Relaxed structures from a DFT study of interstitial H in GaSb (F-43m)

They can include metastable forms and reference structures, such as a clean host or a free molecule. Learned potentials proposed many of the starting structures, and made any amorphous part.

The perfect supercell (128 Ga and 128 Sb atoms), relaxed in HSE06:
256
Lattice="-12.2811 12.2811 12.2811 12.2811 -12.2811 12.2811 12.2811 12.2811 -12.2811" pbc="T T T"
Sb 10.745 10.746 -10.746
Ga 9.21 9.211 -9.211
Sb 10.745 7.676 -7.675
Sb 7.675 10.746 -7.675
Ga 9.21 6.141 -6.14
Ga 15.351 6.141 -6.14
Ga 6.14 9.211 -6.14
Ga 12.281 9.211 -6.14
Ga 9.21 12.281 -6.14
Ga 6.14 15.351 -6.14
Sb 4.605 4.605 -4.605
Sb 10.745 4.606 -4.605
Sb 16.886 4.605 -4.605
Sb 7.675 7.676 -4.605
Sb 13.816 7.676 -4.605
Sb 4.605 10.746 -4.605
Sb 10.745 10.746 -4.605
Sb 7.675 13.816 -4.605
Sb 4.605 16.887 -4.605
Ga 3.07 3.07 -3.07
Ga 9.21 3.07 -3.07
Ga 15.351 3.07 -3.07
Ga 6.14 6.141 -3.07
Ga 12.281 6.141 -3.07
Ga 3.07 9.211 -3.07
Ga 9.21 9.211 -3.07
Ga 6.14 12.281 -3.07
Ga 3.07 15.351 -3.07
Sb 4.605 1.535 -1.535
Sb 10.745 1.535 -1.535
Sb 16.886 1.535 -1.535
Sb 1.534 4.605 -1.535
Sb 7.675 4.606 -1.535
Sb 13.816 4.605 -1.535
Sb 4.605 7.676 -1.535
Sb 10.745 7.676 -1.535
Sb 1.535 10.746 -1.535
Sb 7.675 10.746 -1.535
Sb 4.605 13.816 -1.535
Sb 1.535 16.886 -1.535
Ga 3.07 0 0
Ga 9.21 0 0
Ga 15.351 0 0
Ga 21.491 0 0
Ga -0.001 3.07 0
Ga 6.14 3.07 0
Ga 12.281 3.07 0
Ga 18.421 3.07 0
Ga 3.07 6.141 0
Ga 9.21 6.141 0
Ga 15.351 6.141 0
Ga -0.001 9.211 0
Ga 6.14 9.211 0
Ga 12.281 9.211 0
Ga 3.07 12.281 0
Ga 9.21 12.281 0
Ga -0.001 15.351 0
Ga 6.14 15.351 0
Ga 3.07 18.422 0
Ga -0.001 21.492 0
Sb 4.605 -1.535 1.535
Sb 10.745 -1.535 1.535
Sb 16.886 -1.535 1.535
Sb 1.535 1.535 1.535
Sb 7.675 1.535 1.535
Sb 13.816 1.535 1.535
Sb 19.956 1.535 1.535
Sb -1.536 4.605 1.535
Sb 4.605 4.605 1.535
Sb 10.745 4.606 1.535
Sb 16.886 4.605 1.535
Sb 1.534 7.676 1.535
Sb 7.675 7.676 1.535
Sb 13.816 7.676 1.536
Sb -1.536 10.746 1.535
Sb 4.605 10.746 1.535
Sb 10.745 10.746 1.535
Sb 1.535 13.816 1.535
Sb 7.675 13.816 1.535
Sb -1.536 16.886 1.535
Sb 4.605 16.886 1.535
Sb 1.535 19.957 1.535
Ga 3.07 -3.07 3.07
Ga 9.21 -3.07 3.07
Ga 15.351 -3.07 3.07
Ga -0.001 0 3.071
Ga 6.14 0 3.07
Ga 12.281 0 3.07
Ga 18.421 0 3.071
Ga -3.071 3.07 3.071
Ga 3.07 3.07 3.07
Ga 9.21 3.07 3.07
Ga 15.351 3.07 3.071
Ga -0.001 6.141 3.071
Ga 6.14 6.141 3.071
Ga 12.281 6.141 3.071
Ga -3.071 9.211 3.071
Ga 3.07 9.211 3.071
Ga 9.21 9.211 3.071
Ga -0.001 12.281 3.071
Ga 6.14 12.281 3.071
Ga -3.071 15.351 3.071
Ga 3.07 15.351 3.071
Ga -0.001 18.422 3.07
Sb 4.605 -4.606 4.606
Sb 10.745 -4.606 4.606
Sb 16.886 -4.606 4.606
Sb 1.535 -1.535 4.606
Sb 7.675 -1.535 4.605
Sb 13.816 -1.535 4.606
Sb -1.536 1.535 4.606
Sb 4.605 1.535 4.606
Sb 10.745 1.535 4.606
Sb 16.886 1.535 4.606
Sb -4.606 4.605 4.606
Sb 1.535 4.605 4.606
Sb 7.675 4.605 4.606
Sb 13.816 4.605 4.606
Sb -1.536 7.676 4.606
Sb 4.605 7.676 4.606
Sb 10.745 7.676 4.606
Sb -4.606 10.746 4.606
Sb 1.535 10.746 4.606
Sb 7.675 10.746 4.606
Sb -1.536 13.816 4.606
Sb 4.605 13.816 4.606
Sb -4.606 16.887 4.606
Sb 1.535 16.887 4.606
Ga 9.21 -6.141 6.141
Ga 15.351 -6.141 6.141
Ga 6.14 -3.07 6.141
Ga 12.28 -3.07 6.141
Ga 3.07 0 6.141
Ga 9.21 0 6.141
Ga 15.351 0 6.141
Ga -0.001 3.07 6.141
Ga 6.14 3.07 6.141
Ga 12.281 3.07 6.141
Ga -3.071 6.141 6.141
Ga 3.07 6.141 6.141
Ga 9.21 6.141 6.141
Ga 15.351 6.141 6.141
Ga -6.141 9.211 6.141
Ga -0.001 9.211 6.141
Ga 6.14 9.211 6.141
Ga 12.281 9.211 6.141
Ga -3.071 12.281 6.141
Ga 3.07 12.281 6.141
Ga 9.21 12.281 6.141
Ga -6.141 15.351 6.141
Ga 0 15.351 6.141
Ga 6.14 15.351 6.141
Sb 10.745 -7.676 7.676
Sb 7.675 -4.605 7.676
Sb 13.816 -4.605 7.676
Sb 4.605 -1.535 7.676
Sb 10.745 -1.535 7.676
Sb 1.535 1.535 7.676
Sb 7.675 1.535 7.676
Sb 13.816 1.535 7.676
Sb -1.536 4.605 7.676
Sb 4.605 4.605 7.676
Sb 10.745 4.605 7.676
Sb -4.606 7.676 7.676
Sb 1.535 7.676 7.676
Sb 7.675 7.676 7.676
Sb 13.816 7.676 7.676
Sb -7.676 10.746 7.676
Sb -1.536 10.746 7.676
Sb 4.605 10.746 7.676
Sb 10.745 10.746 7.676
Sb -4.606 13.816 7.676
Sb 1.535 13.816 7.676
Sb 7.675 13.816 7.676
Ga 9.21 -9.211 9.211
Ga 6.14 -6.141 9.211
Ga 12.28 -6.141 9.211
Ga 3.07 -3.07 9.211
Ga 9.21 -3.07 9.211
Ga -0.001 0 9.211
Ga 6.14 0 9.211
Ga 12.281 0 9.211
Ga -3.071 3.07 9.211
Ga 3.07 3.07 9.211
Ga 9.21 3.07 9.211
Ga -6.141 6.141 9.211
Ga -0.001 6.14 9.211
Ga 6.14 6.14 9.211
Ga 12.281 6.141 9.211
Ga -9.211 9.211 9.211
Ga -3.071 9.211 9.211
Ga 3.07 9.211 9.211
Ga 9.21 9.211 9.211
Ga -6.141 12.281 9.211
Ga -0.001 12.281 9.211
Ga 6.14 12.281 9.211
Sb 10.745 -10.746 10.746
Sb 7.675 -7.676 10.746
Sb 4.605 -4.605 10.746
Sb 10.745 -4.605 10.746
Sb 1.535 -1.535 10.746
Sb 7.675 -1.535 10.746
Sb -1.536 1.535 10.746
Sb 4.605 1.535 10.746
Sb 10.745 1.535 10.746
Sb -4.606 4.605 10.746
Sb 1.535 4.605 10.746
Sb 7.675 4.605 10.746
Sb -7.676 7.676 10.746
Sb -1.536 7.676 10.746
Sb 4.605 7.676 10.746
Sb 10.745 7.676 10.746
Sb -10.747 10.746 10.746
Sb -4.606 10.746 10.746
Sb 1.535 10.746 10.746
Sb 7.675 10.746 10.746
Ga 9.21 -6.14 12.281
Ga 6.14 -3.07 12.281
Ga 3.07 0 12.281
Ga 9.21 0 12.281
Ga -0.001 3.07 12.281
Ga 6.14 3.07 12.281
Ga -3.071 6.14 12.281
Ga 3.07 6.14 12.281
Ga 9.21 6.14 12.281
Ga -6.141 9.211 12.281
Ga -0.001 9.211 12.281
Ga 6.14 9.211 12.281
Sb 7.675 -4.605 13.817
Sb 4.605 -1.535 13.817
Sb 1.535 1.535 13.816
Sb 7.675 1.535 13.816
Sb -1.536 4.605 13.816
Sb 4.605 4.605 13.816
Sb -4.606 7.676 13.816
Sb 1.534 7.676 13.816
Sb 7.675 7.676 13.816
Ga 6.14 -6.14 15.352
Ga 3.07 -3.07 15.352
Ga -0.001 0 15.352
Ga 6.14 0 15.352
Ga -3.071 3.07 15.352
Ga 3.07 3.07 15.352
Ga -6.141 6.14 15.352
Ga -0.001 6.14 15.352
Ga 6.14 6.14 15.352
Sb 4.605 -4.605 16.887
Sb 1.535 -1.535 16.887
Sb -1.536 1.535 16.887
Sb 4.605 1.535 16.887
Sb -4.606 4.605 16.887
Sb 1.534 4.605 16.887
Ga 3.07 0 18.422
Ga -0.001 3.07 18.422
Sb 1.534 1.535 19.957
Ga -0.001 0 21.492

A periodic cell (128 Ga, 1 H and 128 Sb atoms, charge +1), relaxed in HSE06:
257
Lattice="-12.2811 12.2811 12.2811 12.2811 -12.2811 12.2811 12.2811 12.2811 -12.2811" pbc="T T T"
Sb 10.754 10.741 -10.741
Ga 9.21 9.212 -9.211
Sb 10.744 7.678 -7.677
Sb 7.68 10.742 -7.667
Ga 15.334 6.184 -6.183
Ga 9.199 6.148 -6.148
Ga 6.136 9.21 -6.136
Ga 12.273 9.222 -6.148
Ga 9.211 12.285 -6.136
Ga 6.143 15.355 -6.135
Sb 16.919 4.668 -4.667
Sb 4.605 4.602 -4.601
Sb 10.731 4.611 -4.611
Sb 7.671 7.678 -4.604
Sb 13.81 7.69 -4.611
Sb 4.603 10.746 -4.603
Sb 10.744 10.751 -4.604
Sb 7.675 13.818 -4.603
Sb 4.605 16.888 -4.604
Ga 15.063 3.359 -3.358
Ga 3.069 3.069 -3.069
Ga 9.196 3.076 -3.076
Ga 6.136 6.142 -3.07
Ga 12.238 6.184 -3.087
Ga 3.068 9.211 -3.069
Ga 9.197 9.225 -3.075
Ga 6.137 12.285 -3.071
Ga 3.071 15.35 -3.071
H 16.115 2.307 -2.307
Sb 4.605 1.536 -1.536
Sb 10.724 1.536 -1.535
Sb 1.537 4.607 -1.535
Sb 7.67 4.608 -1.534
Sb 13.754 4.668 -1.503
Sb 4.603 7.676 -1.535
Sb 10.724 7.698 -1.53
Sb 1.534 10.747 -1.536
Sb 7.669 10.753 -1.534
Sb 4.604 13.817 -1.536
Sb 1.539 16.883 -1.535
Sb 17.128 1.293 -1.293
Ga 3.069 0.004 -0.003
Ga 9.199 -0.006 0.007
Ga 21.512 -0.003 0.003
Ga 0.005 3.074 0.003
Ga 6.137 3.07 0.001
Ga 12.256 3.053 0.005
Ga 3.071 6.141 0.001
Ga 9.206 6.14 0
Ga 15.369 6.166 0.004
Ga 0.002 9.213 0.001
Ga 6.14 9.21 -0.002
Ga 12.282 9.216 0
Ga 3.071 12.281 -0.003
Ga 9.212 12.282 -0.002
Ga 6.141 15.351 -0.003
Ga 3.07 18.423 -0.004
Ga 0.004 21.492 -0.004
Ga 15.297 -0.086 0.086
Ga 18.507 3.125 0.086
Sb 4.606 -1.528 1.529
Sb 10.741 -1.537 1.537
Sb 1.537 1.537 1.535
Sb 7.671 1.536 1.537
Sb 13.808 1.543 1.55
Sb -1.531 4.608 1.537
Sb 4.604 4.606 1.535
Sb 10.743 4.607 1.539
Sb 16.878 4.613 1.55
Sb 1.535 7.677 1.535
Sb 7.674 7.676 1.535
Sb 13.814 7.679 1.539
Sb -1.535 10.746 1.534
Sb 4.604 10.744 1.531
Sb 10.746 10.748 1.535
Sb 1.533 13.815 1.53
Sb 7.677 13.817 1.531
Sb 4.606 16.888 1.53
Sb 1.537 19.959 1.531
Sb 16.9 -1.575 1.576
Sb 19.997 1.521 1.576
Ga 3.066 -3.056 3.057
Ga 9.207 -3.073 3.074
Ga 15.341 -3.098 3.098
Ga 0.004 0.004 3.071
Ga 6.138 0 3.072
Ga 12.271 -0.006 3.078
Ga 18.424 -0.003 3.09
Ga -3.043 3.081 3.098
Ga 3.071 3.072 3.071
Ga 9.207 3.068 3.072
Ga 15.353 3.068 3.088
Ga 0.003 6.144 3.072
Ga 6.141 6.139 3.068
Ga 12.282 6.139 3.072
Ga -3.068 9.215 3.074
Ga 3.073 9.209 3.067
Ga 9.214 9.208 3.067
Ga 0 12.282 3.065
Ga 6.147 12.275 3.059
Ga 3.064 15.357 3.056
Ga -0.008 18.429 3.059
Sb 4.61 -4.583 4.584
Sb 10.745 -4.606 4.607
Sb 16.888 -4.619 4.619
Sb 1.536 -1.531 4.604
Sb 7.675 -1.533 4.606
Sb 13.813 -1.536 4.61
Sb -1.522 1.534 4.619
Sb 4.605 1.537 4.605
Sb 10.743 1.536 4.609
Sb 16.888 1.534 4.615
Sb -4.604 4.608 4.61
Sb 1.536 4.606 4.606
Sb 7.675 4.605 4.605
Sb 13.815 4.607 4.611
Sb -1.535 7.677 4.607
Sb 4.605 7.673 4.603
Sb 10.747 7.675 4.605
Sb -4.607 10.746 4.606
Sb 1.533 10.743 4.603
Sb 7.677 10.745 4.601
Sb -1.557 13.811 4.584
Sb 4.605 13.817 4.584
Sb 1.529 16.893 4.592
Ga 9.212 -6.142 6.142
Ga 15.347 -6.149 6.149
Ga 6.14 -3.065 6.142
Ga 12.277 -3.072 6.145
Ga 3.07 0.004 6.14
Ga 9.209 -0.001 6.143
Ga 15.347 -0.002 6.146
Ga 0.008 3.074 6.149
Ga 6.141 3.07 6.14
Ga 12.28 3.068 6.143
Ga -3.069 6.144 6.144
Ga 3.072 6.138 6.14
Ga 9.213 6.137 6.137
Ga 15.353 6.142 6.143
Ga -6.14 9.213 6.143
Ga 0.001 9.209 6.142
Ga 6.146 9.203 6.131
Ga 12.285 9.209 6.137
Ga -3.076 12.282 6.142
Ga 3.088 12.277 6.116
Ga 9.218 12.275 6.131
Ga 6.145 15.334 6.116
Ga -0.044 15.369 6.098
Sb 1.473 13.784 7.614
Sb 10.751 -7.674 7.675
Sb 7.679 -4.602 7.674
Sb 13.815 -4.605 7.677
Sb 4.606 -1.53 7.674
Sb 10.745 -1.534 7.677
Sb 1.539 1.536 7.68
Sb 7.675 1.536 7.675
Sb 13.815 1.535 7.678
Sb -1.535 4.606 7.677
Sb 4.605 4.604 7.675
Sb 10.746 4.605 7.675
Sb -4.607 7.676 7.677
Sb 1.533 7.671 7.675
Sb 7.677 7.672 7.673
Sb 13.817 7.676 7.675
Sb -7.677 10.747 7.676
Sb -1.539 10.743 7.674
Sb 4.597 10.732 7.668
Sb 10.75 10.745 7.673
Sb -4.611 13.815 7.674
Sb 7.69 13.824 7.669
Ga 9.228 -9.213 9.213
Ga 6.145 -6.115 9.229
Ga 12.283 -6.139 9.213
Ga 3.064 -3.056 9.205
Ga 9.212 -3.067 9.214
Ga -0.001 0.004 9.211
Ga 6.141 0.003 9.212
Ga 12.28 0 9.212
Ga -3.07 3.072 9.212
Ga 3.071 3.071 9.212
Ga 9.211 3.069 9.21
Ga -6.141 6.141 9.212
Ga -0.002 6.138 9.213
Ga 6.143 6.135 9.207
Ga 12.29 6.132 9.207
Ga -9.21 9.211 9.21
Ga -3.074 9.209 9.214
Ga 3.072 9.194 9.213
Ga 9.238 9.183 9.201
Ga 6.226 12.195 9.157
Ga -6.144 12.281 9.212
Ga -0.025 12.277 9.229
Sb 10.755 -10.747 10.748
Sb 7.69 -7.668 10.738
Sb 4.605 -4.584 10.746
Sb 10.749 -4.602 10.746
Sb 1.533 -1.529 10.747
Sb 7.677 -1.531 10.745
Sb -1.536 1.537 10.746
Sb 4.604 1.536 10.745
Sb 10.745 1.536 10.744
Sb -4.606 4.606 10.746
Sb 1.534 4.604 10.746
Sb 7.675 4.603 10.744
Sb -7.676 7.676 10.744
Sb -1.538 7.673 10.746
Sb 4.607 7.666 10.748
Sb 10.76 7.662 10.748
Sb -10.744 10.746 10.745
Sb -4.61 10.744 10.745
Sb 1.527 10.732 10.738
Sb 7.716 10.706 10.76
Ga 9.218 -6.13 12.287
Ga 6.147 -3.058 12.288
Ga 3.071 0.003 12.282
Ga 9.212 0.003 12.281
Ga -0.001 3.07 12.282
Ga 6.137 3.071 12.278
Ga 12.28 3.07 12.277
Ga -3.073 6.138 12.282
Ga 3.066 6.135 12.284
Ga 9.211 6.137 12.277
Ga -6.144 9.209 12.281
Ga -0.011 9.203 12.287
Ga 6.143 9.191 12.284
Sb 7.677 -4.601 13.818
Sb 4.604 -1.531 13.818
Sb 1.534 1.536 13.816
Sb 7.669 1.534 13.81
Sb -1.536 4.605 13.816
Sb 4.603 4.603 13.816
Sb 10.744 4.604 13.812
Sb -4.606 7.676 13.815
Sb 1.532 7.671 13.818
Sb 7.68 7.667 13.821
Ga 0.002 -0.001 15.35
Ga -3.069 3.068 15.348
Ga 9.197 3.075 15.338
Ga -6.141 6.14 15.347
Ga 6.146 -6.13 15.359
Ga 3.073 -3.067 15.353
Ga 6.14 0.003 15.353
Ga 3.068 3.069 15.352
Ga -0.004 6.137 15.354
Ga 6.136 6.137 15.352
Sb 4.604 -4.602 16.89
Sb 1.536 -1.534 16.886
Sb -1.532 1.536 16.884
Sb 4.603 1.536 16.886
Sb -4.602 4.607 16.884
Sb 1.534 4.605 16.887
Sb 7.671 4.604 16.885
Ga 3.071 0 18.421
Ga 0.002 3.068 18.421
Ga 6.136 3.07 18.421
Sb 1.537 1.535 19.956
Ga 0.005 -0.002 21.489

The perfect supercell (128 Ga and 128 Sb atoms), relaxed in DD-r2SCAN (6.5% exact exchange):
256
Lattice="-12.2438 12.2438 12.2438 12.2438 -12.2438 12.2438 12.2438 12.2438 -12.2438" pbc="T T T"
Sb 10.713 10.713 -10.713
Ga 9.182 9.183 -9.183
Sb 10.713 7.652 -7.652
Sb 7.652 10.713 -7.652
Ga 9.182 6.122 -6.122
Ga 15.304 6.122 -6.122
Ga 6.121 9.183 -6.122
Ga 12.243 9.183 -6.122
Ga 9.182 12.244 -6.122
Ga 6.121 15.305 -6.122
Sb 4.591 4.591 -4.591
Sb 10.713 4.591 -4.591
Sb 16.835 4.591 -4.591
Sb 7.652 7.652 -4.591
Sb 13.774 7.652 -4.591
Sb 4.591 10.713 -4.591
Sb 10.713 10.713 -4.591
Sb 7.652 13.774 -4.591
Sb 4.591 16.835 -4.591
Ga 3.06 3.061 -3.061
Ga 9.182 3.061 -3.061
Ga 15.304 3.061 -3.061
Ga 6.121 6.122 -3.061
Ga 12.243 6.122 -3.061
Ga 3.06 9.183 -3.061
Ga 9.182 9.183 -3.061
Ga 6.121 12.244 -3.061
Ga 3.06 15.305 -3.061
Sb 4.591 1.53 -1.53
Sb 10.713 1.53 -1.53
Sb 16.835 1.53 -1.53
Sb 1.53 4.591 -1.53
Sb 7.652 4.591 -1.53
Sb 13.774 4.591 -1.53
Sb 4.591 7.652 -1.53
Sb 10.713 7.652 -1.53
Sb 1.53 10.713 -1.53
Sb 7.652 10.713 -1.53
Sb 4.591 13.774 -1.53
Sb 1.53 16.835 -1.53
Ga 3.06 0 0
Ga 9.182 0 0
Ga 15.304 0 0
Ga 21.426 0 0
Ga -0.001 3.061 0
Ga 6.121 3.061 0
Ga 12.243 3.061 0
Ga 18.365 3.061 0
Ga 3.06 6.122 0
Ga 9.182 6.122 0
Ga 15.304 6.122 0
Ga -0.001 9.183 0
Ga 6.121 9.183 0
Ga 12.243 9.183 0
Ga 3.06 12.244 0
Ga 9.182 12.244 0
Ga -0.001 15.305 0
Ga 6.121 15.305 0
Ga 3.06 18.366 0
Ga -0.001 21.427 0
Sb 4.591 -1.53 1.531
Sb 10.713 -1.53 1.531
Sb 16.835 -1.53 1.531
Sb 1.53 1.53 1.531
Sb 7.652 1.53 1.531
Sb 13.774 1.53 1.531
Sb 19.895 1.53 1.531
Sb -1.531 4.591 1.531
Sb 4.591 4.591 1.531
Sb 10.713 4.591 1.531
Sb 16.835 4.591 1.531
Sb 1.53 7.652 1.531
Sb 7.652 7.652 1.531
Sb 13.774 7.652 1.531
Sb -1.531 10.713 1.531
Sb 4.591 10.713 1.531
Sb 10.713 10.713 1.531
Sb 1.53 13.774 1.531
Sb 7.652 13.774 1.531
Sb -1.531 16.835 1.531
Sb 4.591 16.835 1.531
Sb 1.53 19.896 1.531
Ga 3.06 -3.061 3.061
Ga 9.182 -3.061 3.061
Ga 15.304 -3.061 3.061
Ga -0.001 0 3.061
Ga 6.121 0 3.061
Ga 12.243 0 3.061
Ga 18.365 0 3.061
Ga -3.062 3.061 3.061
Ga 3.06 3.061 3.061
Ga 9.182 3.061 3.061
Ga 15.304 3.061 3.061
Ga -0.001 6.122 3.061
Ga 6.121 6.122 3.061
Ga 12.243 6.122 3.061
Ga -3.062 9.183 3.061
Ga 3.06 9.183 3.061
Ga 9.182 9.183 3.061
Ga -0.001 12.244 3.061
Ga 6.121 12.244 3.061
Ga -3.062 15.305 3.061
Ga 3.06 15.305 3.061
Ga -0.001 18.366 3.061
Sb 4.591 -4.591 4.592
Sb 10.713 -4.591 4.592
Sb 16.835 -4.591 4.592
Sb 1.53 -1.53 4.592
Sb 7.652 -1.53 4.592
Sb 13.774 -1.53 4.592
Sb -1.531 1.531 4.592
Sb 4.591 1.531 4.592
Sb 10.713 1.531 4.592
Sb 16.835 1.531 4.592
Sb -4.592 4.591 4.592
Sb 1.53 4.591 4.592
Sb 7.652 4.591 4.592
Sb 13.774 4.591 4.592
Sb -1.531 7.652 4.592
Sb 4.591 7.652 4.592
Sb 10.713 7.652 4.592
Sb -4.592 10.713 4.592
Sb 1.53 10.713 4.592
Sb 7.652 10.713 4.592
Sb -1.531 13.774 4.592
Sb 4.591 13.774 4.592
Sb -4.592 16.835 4.592
Sb 1.53 16.835 4.592
Ga 9.182 -6.122 6.122
Ga 15.304 -6.122 6.122
Ga 6.121 -3.061 6.122
Ga 12.243 -3.061 6.122
Ga 3.06 0 6.122
Ga 9.182 0 6.122
Ga 15.304 0 6.122
Ga -0.001 3.061 6.122
Ga 6.121 3.061 6.122
Ga 12.243 3.061 6.122
Ga -3.062 6.122 6.122
Ga 3.06 6.122 6.122
Ga 9.182 6.122 6.122
Ga 15.304 6.122 6.122
Ga -6.123 9.183 6.122
Ga -0.001 9.183 6.122
Ga 6.121 9.183 6.122
Ga 12.243 9.183 6.122
Ga -3.062 12.244 6.122
Ga 3.06 12.244 6.122
Ga 9.182 12.244 6.122
Ga -6.122 15.305 6.122
Ga -0.001 15.305 6.122
Ga 6.121 15.305 6.122
Sb 10.713 -7.652 7.653
Sb 7.652 -4.591 7.653
Sb 13.774 -4.591 7.653
Sb 4.591 -1.53 7.653
Sb 10.713 -1.53 7.653
Sb 1.53 1.53 7.653
Sb 7.652 1.531 7.653
Sb 13.774 1.53 7.653
Sb -1.531 4.592 7.653
Sb 4.591 4.591 7.653
Sb 10.713 4.591 7.653
Sb -4.592 7.652 7.653
Sb 1.53 7.652 7.653
Sb 7.652 7.652 7.653
Sb 13.774 7.652 7.653
Sb -7.653 10.713 7.652
Sb -1.531 10.713 7.653
Sb 4.591 10.713 7.653
Sb 10.713 10.713 7.653
Sb -4.592 13.774 7.653
Sb 1.53 13.774 7.653
Sb 7.652 13.774 7.653
Ga 9.182 -9.183 9.183
Ga 6.121 -6.122 9.183
Ga 12.243 -6.122 9.183
Ga 3.06 -3.061 9.183
Ga 9.182 -3.061 9.183
Ga -0.001 0 9.183
Ga 6.121 0 9.183
Ga 12.243 0 9.183
Ga -3.062 3.061 9.183
Ga 3.06 3.061 9.183
Ga 9.182 3.061 9.183
Ga -6.123 6.122 9.183
Ga -0.001 6.122 9.183
Ga 6.121 6.122 9.183
Ga 12.243 6.122 9.183
Ga -9.183 9.183 9.183
Ga -3.062 9.183 9.183
Ga 3.06 9.183 9.183
Ga 9.182 9.183 9.183
Ga -6.122 12.244 9.183
Ga -0.001 12.244 9.183
Ga 6.121 12.244 9.183
Sb 10.713 -10.713 10.713
Sb 7.652 -7.652 10.713
Sb 4.591 -4.591 10.713
Sb 10.713 -4.591 10.714
Sb 1.53 -1.53 10.714
Sb 7.652 -1.531 10.714
Sb -1.531 1.53 10.714
Sb 4.591 1.53 10.714
Sb 10.713 1.53 10.714
Sb -4.592 4.591 10.714
Sb 1.53 4.591 10.714
Sb 7.652 4.591 10.714
Sb -7.653 7.652 10.714
Sb -1.531 7.652 10.714
Sb 4.591 7.652 10.714
Sb 10.713 7.652 10.714
Sb -10.714 10.713 10.714
Sb -4.592 10.713 10.714
Sb 1.53 10.713 10.714
Sb 7.652 10.713 10.714
Ga 9.182 -6.122 12.244
Ga 6.121 -3.061 12.244
Ga 3.06 0 12.244
Ga 9.182 0 12.244
Ga -0.001 3.061 12.244
Ga 6.121 3.061 12.244
Ga -3.062 6.122 12.244
Ga 3.06 6.122 12.244
Ga 9.182 6.122 12.244
Ga -6.123 9.183 12.244
Ga -0.001 9.183 12.244
Ga 6.121 9.183 12.244
Sb 7.652 -4.591 13.774
Sb 4.591 -1.531 13.774
Sb 1.53 1.53 13.774
Sb 7.652 1.53 13.775
Sb -1.531 4.591 13.774
Sb 4.591 4.592 13.775
Sb -4.592 7.652 13.775
Sb 1.53 7.652 13.775
Sb 7.652 7.652 13.775
Ga 6.121 -6.122 15.305
Ga 3.06 -3.061 15.305
Ga -0.001 0 15.305
Ga 6.121 0 15.305
Ga -3.062 3.061 15.305
Ga 3.06 3.061 15.305
Ga -6.123 6.122 15.305
Ga -0.001 6.122 15.305
Ga 6.121 6.122 15.305
Sb 4.591 -4.592 16.835
Sb 1.53 -1.531 16.835
Sb -1.531 1.53 16.835
Sb 4.591 1.53 16.835
Sb -4.592 4.591 16.835
Sb 1.53 4.591 16.835
Ga 3.06 0 18.366
Ga -0.001 3.061 18.366
Sb 1.53 1.53 19.896
Ga -0.001 0 21.427
